Relaxed structures from a DFT study of gaseous GeH2Ph; name: dihydrido(phenyl)germanium

They can include metastable forms and fragments. An ion may have rearranged or come apart. Learned potentials proposed many of the starting structures.

The neutral form of GeH2Ph (6 C, 1 Ge and 7 H atoms, doublet), relaxed in ωB97X-D3(BJ):
14
pbc="F F F"
Ge -2.606 0.751 0.297
H -3.525 -0.168 -0.535
H -2.998 0.737 1.79
C -0.309 -0.327 -1.128
C 1.036 -0.653 -1.306
C 1.959 -0.394 -0.29
C 1.533 0.195 0.903
C 0.188 0.523 1.079
C -0.752 0.259 0.069
H -1.025 -0.538 -1.929
H 1.366 -1.113 -2.242
H 3.013 -0.652 -0.428
H 2.253 0.399 1.701
H -0.135 0.982 2.019

The cation of GeH2Ph (6 C, 1 Ge and 7 H atoms, charge +1, singlet), relaxed in ωB97X-D3(BJ):
14
pbc="F F F"
Ge -2.557 0.39 0.388
H -3.583 -0.103 -0.623
H -3.056 1.116 1.629
C -0.312 -0.565 -1.049
C 1.047 -0.768 -1.248
C 1.965 -0.298 -0.299
C 1.54 0.374 0.856
C 0.184 0.584 1.069
C -0.752 0.113 0.115
H -1.031 -0.93 -1.788
H 1.4 -1.291 -2.14
H 3.034 -0.459 -0.461
H 2.272 0.731 1.584
H -0.152 1.108 1.968

The anion of GeH2Ph (6 C, 1 Ge and 7 H atoms, charge -1, singlet), relaxed in ωB97X-D3(BJ):
14
pbc="F F F"
Ge -2.69 1 0.21
H -3.37 -0.317 -0.405
H -2.879 0.553 1.74
C -0.318 -0.294 -1.126
C 1.021 -0.661 -1.293
C 1.951 -0.42 -0.276
C 1.513 0.193 0.903
C 0.17 0.553 1.054
C -0.79 0.322 0.05
H -1.029 -0.497 -1.936
H 1.342 -1.143 -2.224
H 3.002 -0.705 -0.401
H 2.226 0.388 1.714
H -0.149 1.028 1.99

The neutral form of GeHPh (6 C, 1 Ge and 6 H atoms, singlet), relaxed in ωB97X-D3(BJ):
13
pbc="F F F"
Ge 2.146 1.375 -1.658
H 1.694 0.673 -3.017
C -0.179 -0.409 -1.07
C -1.129 -0.992 -0.232
C -1.144 -0.674 1.13
C -0.212 0.226 1.652
C 0.735 0.805 0.807
C 0.771 0.501 -0.567
H -0.17 -0.661 -2.135
H -1.861 -1.697 -0.636
H -1.889 -1.131 1.788
H -0.226 0.474 2.718
H 1.465 1.511 1.221

The cation of GeHPh (6 C, 1 Ge and 6 H atoms, charge +1, doublet), relaxed in ωB97X-D3(BJ):
13
pbc="F F F"
Ge -2.576 -1.244 0.437
H -3.064 -1.264 1.91
C -0.201 0.073 1.141
C 1.034 0.665 0.904
C 1.539 0.721 -0.401
C 0.823 0.19 -1.484
C -0.413 -0.404 -1.268
C -0.924 -0.463 0.048
H -0.597 0.028 2.161
H 1.607 1.085 1.734
H 2.511 1.189 -0.579
H 1.237 0.244 -2.494
H -0.977 -0.819 -2.108

The anion of GeHPh (6 C, 1 Ge and 6 H atoms, charge -1, doublet), relaxed in ωB97X-D3(BJ):
13
pbc="F F F"
Ge 0.905 1.405 -2.612
H 1.269 0.008 -3.339
C -0.145 1.331 0.156
C -0.573 0.793 1.371
C -0.561 -0.594 1.572
C -0.112 -1.419 0.533
C 0.315 -0.867 -0.677
C 0.315 0.528 -0.913
H -0.165 2.42 0.021
H -0.921 1.457 2.171
H -0.897 -1.024 2.522
H -0.094 -2.507 0.671
H 0.664 -1.531 -1.476
